Relaxed structures from a DFT study of gaseous Si(O)HMe; name: hydrido(methyl)oxosilicon

They can include metastable forms and fragments. An ion may have rearranged or come apart. Learned potentials proposed many of the starting structures.

The neutral form of Si(O)HMe (1 C, 4 H, 1 O and 1 Si atoms, singlet), relaxed in ωB97X-D3(BJ):
7
pbc="F F F"
Si 0.358 0.879 -0.357
O -0.075 1.634 -1.6
H 1.432 1.376 0.54
C -0.332 -0.726 0.25
H -0.73 -0.598 1.262
H 0.467 -1.472 0.312
H -1.12 -1.092 -0.407

The cation of Si(O)HMe (1 C, 4 H, 1 O and 1 Si atoms, charge +1, doublet), relaxed in ωB97X-D3(BJ):
7
pbc="F F F"
Si 0.665 -0.59 -0.329
O 0.532 -1.079 -1.86
H 1.845 -1.181 0.319
C -0.581 0.543 0.35
H -1.064 0.054 1.204
H -0.071 1.442 0.717
H -1.325 0.811 -0.402

The anion of Si(O)HMe (1 C, 4 H, 1 O and 1 Si atoms, charge -1, doublet), relaxed in ωB97X-D3(BJ):
7
pbc="F F F"
Si 0.109 1.108 -0.222
O 0.382 1.37 -1.743
H 1.286 1.381 0.729
C -0.375 -0.693 0.242
H -0.514 -0.793 1.325
H 0.415 -1.387 -0.074
H -1.303 -0.986 -0.257
